Relaxed surfaces of ScZr3C3O (Amm2)

Miller indices refer to the conventional cell with roughly a = 3.3 Å, b = 9.3 Å, c = 6.6 Å. A slab's termination, or an adsorbate's site, needn't be the most stable one. Unless it was free, the lattice is the bulk crystal's, which may come from another functional.

A (010) slab (6 C, 2 O, 2 Sc and 6 Zr atoms), relaxed in r2SCAN with the first 8 atoms held:
16
Lattice="3.3014 0 0 0 6.5982 0 0 0 22.0398" pbc="T T F"
C 0 1.638 6.324
C 0 4.982 6.309
Zr 1.651 3.31 6.381
Zr 1.651 6.588 6.391
O 1.651 0 8.624
Zr 0 1.71 8.624
C 1.651 3.283 8.624
Sc 0 4.926 8.624
Zr 1.651 3.294 10.916
Zr 1.651 0.017 10.969
C 0 1.661 10.967
C 0 4.965 11.004
Sc 0 1.611 13.197
Zr 0 5.02 13.179
O 1.651 3.289 13.283
C 1.651 6.553 13.286

A (010) slab with H added as an adsorbate (12 C, 1 H, 4 O, 4 Sc and 12 Zr atoms), relaxed in r2SCAN with the first 16 atoms held:
33
Lattice="-6.6028 0 0 -3.3014 -6.5982 0 0 0 22.0398" pbc="T T F"
Sc -6.603 -4.99 6.35
Sc -3.301 -4.99 6.35
O -8.253 -3.314 6.259
O -4.952 -3.314 6.259
C -4.952 -0.053 6.25
C -1.651 -0.053 6.25
Zr -6.603 -1.589 6.367
Zr -3.301 -1.589 6.367
Zr -8.253 -6.595 8.542
Zr -4.952 -6.595 8.542
C -6.603 -4.937 8.595
C -3.301 -4.937 8.595
Zr -4.952 -3.295 8.624
Zr -1.651 -3.295 8.624
C -6.603 -1.638 8.571
C -3.301 -1.638 8.571
Zr -6.602 -4.889 10.886
Zr -3.301 -4.872 10.886
C -4.949 -3.303 10.945
C -1.653 -3.303 10.945
Sc -6.603 -1.698 10.899
Sc -3.301 -1.695 10.905
O -4.943 -0.017 10.983
O -1.66 -0.017 10.983
Zr -8.292 -6.585 13.134
Zr -4.912 -6.585 13.134
C -6.602 -4.966 13.244
C -3.301 -4.993 13.217
Zr -8.224 -3.321 13.155
Zr -4.98 -3.321 13.155
C -6.602 -1.627 13.238
C -3.3 -1.659 13.309
H -3.308 -1.319 14.384

A (010) slab with H added as an adsorbate (12 C, 1 H, 4 O, 4 Sc and 12 Zr atoms), relaxed in r2SCAN with the first 16 atoms held:
33
Lattice="-6.6028 0 0 -3.3014 -6.5982 0 0 0 22.0398" pbc="T T F"
C -6.603 -4.96 6.324
C -3.301 -4.96 6.324
C -6.603 -1.616 6.309
C -3.301 -1.616 6.309
Zr -4.952 -3.288 6.381
Zr -1.651 -3.288 6.381
Zr -4.952 -0.011 6.391
Zr -1.651 -0.011 6.391
Zr -6.603 -4.888 8.624
Zr -3.301 -4.888 8.624
C -8.253 -3.315 8.624
C -4.952 -3.315 8.624
Sc -6.603 -1.672 8.624
Sc -3.301 -1.672 8.624
O -4.952 0 8.624
O -1.651 0 8.624
Zr -8.253 -6.588 10.95
Zr -8.253 -3.304 10.902
Zr -4.952 -3.308 10.906
Zr -4.952 -6.575 10.969
C -6.604 -4.943 10.962
C -3.3 -4.943 10.962
C -6.605 -1.634 11.003
C -3.299 -1.634 11.003
Sc -6.658 -4.979 13.164
Sc -3.246 -4.979 13.164
Zr -6.556 -1.628 13.156
Zr -3.348 -1.628 13.156
O -8.253 -3.366 13.279
O -4.952 -3.286 13.303
C -4.952 -0.057 13.278
C -1.651 -0.045 13.366
H -4.952 -6.106 14.357

A (010) slab with H added as an adsorbate (12 C, 1 H, 4 O, 4 Sc and 12 Zr atoms), relaxed in r2SCAN with the first 16 atoms held:
33
Lattice="-6.6028 0 0 -3.3014 -6.5982 0 0 0 22.0398" pbc="T T F"
C -6.603 -4.96 6.324
C -3.301 -4.96 6.324
C -6.603 -1.616 6.309
C -3.301 -1.616 6.309
Zr -4.952 -3.288 6.381
Zr -1.651 -3.288 6.381
Zr -4.952 -0.011 6.391
Zr -1.651 -0.011 6.391
Zr -6.603 -4.888 8.624
Zr -3.301 -4.888 8.624
C -8.253 -3.315 8.624
C -4.952 -3.315 8.624
Sc -6.603 -1.672 8.624
Sc -3.301 -1.672 8.624
O -4.952 0 8.624
O -1.651 0 8.624
C -6.603 -4.959 10.936
Zr -4.943 -3.295 10.927
Zr -1.66 -3.295 10.927
Zr -8.252 -6.585 10.994
Zr -4.953 -6.585 10.994
C -3.301 -4.928 10.992
C -6.603 -1.615 10.993
C -3.301 -1.643 11.025
O -8.065 -3.339 13.134
O -5.141 -3.339 13.134
Sc -6.603 -4.95 13.18
Zr -6.603 -1.587 13.18
Sc -3.301 -4.904 13.312
Zr -3.301 -1.581 13.314
C -4.949 -0.051 13.298
C -1.655 -0.05 13.299
H -3.302 -3.115 14.728
